Relaxed structures from a DFT study of the aqueous cleavage of the Si-O bond of SiF3-OGe(OH)3 (a cluster model of SiGe's oxide) by HF2⁻; 3 further explicit waters

They can include metastable forms and fragments. Learned potentials proposed many of the starting structures.

The reactants' complex (5 F, 1 Ge, 10 H, 7 O and 1 Si atoms, charge -1, singlet), relaxed in B3LYP-D4 in a continuum of water:
24
pbc="F F F"
O 0.862 -1.488 0.434
Ge 0.45 -0.72 -1.107
O -0.604 -1.772 -2.031
O 1.808 -0.285 -2.126
O -0.433 0.799 -0.71
Si -1.195 1.62 0.398
F -0.868 1.205 1.893
F -0.936 3.18 0.264
F -2.772 1.448 0.256
F 2.322 0.059 1.9
F 1.888 2.155 1.096
O 2.738 2.118 -1.424
O -2.85 -2.072 -0.581
O -1.492 -2.043 1.79
H 1.451 -0.913 1.007
H -1.466 -1.922 -1.546
H 2.179 0.615 -1.888
H 2.102 1.137 1.502
H 2.279 2.813 -1.92
H 2.409 2.202 -0.495
H -2.446 -2.06 0.324
H -3.375 -1.258 -0.635
H -0.6 -1.899 1.394
H -1.45 -2.918 2.204

The products' complex (5 F, 1 Ge, 10 H, 7 O and 1 Si atoms, charge -1, singlet), relaxed in B3LYP-D4 in a continuum of water:
24
pbc="F F F"
O -2.908 -2.923 0.27
Ge -1.612 -1.74 0.504
O -0.774 -1.608 -1.061
O -0.512 -2.373 1.739
O -2.322 -0.174 0.955
Si 0.041 2.275 -1.003
F -1.449 2.996 -0.764
F 0.853 3.484 -0.166
F -0.09 1.369 0.452
F -0.688 0.967 -1.836
F 0.328 3.047 -2.467
O 1.376 -0.388 1.991
O 1.949 -1.08 -0.645
O 1.706 1.409 -1.237
H -3.298 -3.229 1.106
H -0.825 -0.688 -1.412
H 0.194 -1.709 1.942
H 1.792 0.405 -1.031
H 0.933 0.401 1.62
H 1.834 -0.095 2.794
H 2.102 1.563 -2.11
H 1.967 -0.997 0.333
H -1.649 0.532 0.857
H 1.054 -1.444 -0.831

An intermediate (5 F, 1 Ge, 10 H, 7 O and 1 Si atoms, charge -1, singlet), relaxed in B3LYP-D4 in a continuum of water:
24
pbc="F F F"
O 1.971 0.188 1.337
Ge 1.908 0.053 -0.449
O 3.278 -0.852 -1.115
O 1.905 1.68 -1.113
O 0.437 -0.778 -0.96
Si -0.227 -2.231 -0.541
F -1.639 -1.855 -1.425
F -1.15 -2.336 0.814
F -0.043 -3.555 -1.478
F 0.138 3.254 -0.004
F 1.122 -2.701 0.367
O -0.625 0.143 2.369
O -2.613 0.685 -1.444
O -1.662 1.922 0.699
H 2.422 -0.569 1.747
H 4.122 -0.383 -1.006
H 1.237 2.284 -0.685
H -0.75 2.598 0.34
H -0.937 -0.743 2.115
H 0.32 0.159 2.092
H -2.294 -0.243 -1.461
H -3.58 0.622 -1.439
H -1.308 1.227 1.334
H -2.034 1.433 -0.094

An intermediate (5 F, 1 Ge, 10 H, 7 O and 1 Si atoms, charge -1, singlet), relaxed in B3LYP-D4 in a continuum of water:
24
pbc="F F F"
O -2.21 1.304 -0.691
Ge -1.286 -0.12 -1.18
O -0.051 0.257 -2.385
O -2.475 -1.247 -1.827
O -0.532 -0.755 0.342
Si 0.496 -2.32 0.493
F 1.434 -3.706 0.569
F 0.117 -2.547 -1.152
F 0.77 -1.896 2.098
F -0.902 -3.16 0.93
F 1.868 -1.391 0.03
O -0.7 0.903 2.293
O 1.91 1.207 -0.711
O -0.088 2.757 0.411
H -1.59 1.981 -0.328
H 0.727 0.685 -1.949
H -2.073 -2.116 -1.997
H -0.45 1.712 1.783
H 0.107 3.704 0.464
H 0.011 0.771 2.939
H 2.802 1.489 -0.962
H 2.001 0.299 -0.342
H -0.592 -0.137 1.16
H 0.706 2.327 0.012

An intermediate (5 F, 1 Ge, 10 H, 7 O and 1 Si atoms, charge -1, singlet), relaxed in B3LYP-D4 in a continuum of water:
24
pbc="F F F"
O 1.143 -2.638 -1.724
Ge 0.968 -1.958 -0.087
O 2.373 -2.534 0.838
O -0.519 -2.684 0.55
O 0.844 -0.196 -0.211
Si 1.119 0.928 1.175
F 1.341 1.99 2.475
F 1.207 -0.423 2.232
F 2.793 0.86 0.918
F 0.99 2.249 0.087
F -0.588 1.005 1.44
O -2.376 -0.612 0.304
O -0.992 2.909 -1.581
O -1.056 0.35 -1.747
H 1.936 -2.312 -2.179
H 2.426 -2.022 1.665
H -1.273 -2.052 0.488
H -1.78 0 -1.147
H -1.862 0.011 0.869
H -0.193 0.157 -1.162
H -1.761 3.306 -1.142
H -0.294 2.847 -0.889
H -3.301 -0.553 0.585
H -1.145 1.371 -1.758

An intermediate (5 F, 1 Ge, 10 H, 7 O and 1 Si atoms, charge -1, singlet), relaxed in B3LYP-D4 in a continuum of water:
24
pbc="F F F"
O -2.656 -2.054 -0.85
Ge -1.95 -0.609 -0.101
O -3.26 0.567 -0.294
O -1.556 -0.925 1.616
O -0.425 -0.184 -0.874
Si 0.218 1.498 -1.034
F 1.345 0.928 -2.139
F -0.921 1.855 -2.222
F -0.843 1.975 0.216
F 0.942 -2.066 -1.511
F 0.855 3.059 -1.111
O 1.47 1.116 0.308
O 3.058 -0.958 -0.154
O 0.473 0.563 2.674
H -2.091 -2.838 -0.758
H -2.923 1.462 -0.112
H -2.335 -1.155 2.149
H 0.357 -1.261 -1.264
H 2.109 0.369 0.107
H 1.095 0.931 1.226
H 2.446 -1.492 -0.705
H 3.808 -0.753 -0.734
H 1.069 -0.018 3.17
H -0.283 -0.01 2.4

An intermediate (5 F, 1 Ge, 10 H, 7 O and 1 Si atoms, charge -1, singlet), relaxed in B3LYP-D4 in a continuum of water:
24
pbc="F F F"
O 1.092 0.048 -2.184
Ge -0.574 -0.404 -1.865
O -0.876 -2.107 -2.237
O -1.762 0.416 -2.878
O -0.967 -0.145 -0.11
Si -1.413 1.496 0.671
F -1.734 2.977 1.371
F -1.78 0.649 2.067
F -0.838 2.191 -0.757
F -2.96 1.348 0.056
F 2.226 0.922 -0.052
O 0.335 1.608 1.298
O -0.051 -2.003 1.328
O 2.556 -1.413 1.123
H 1.556 0.408 -1.369
H -0.165 -2.686 -1.919
H -1.798 1.366 -2.674
H 1.155 1.32 0.7
H -0.626 -0.905 0.52
H 0.464 1.226 2.181
H -0.308 -1.922 2.259
H 0.935 -1.84 1.302
H 2.508 -0.541 0.652
H 3.025 -2.006 0.517
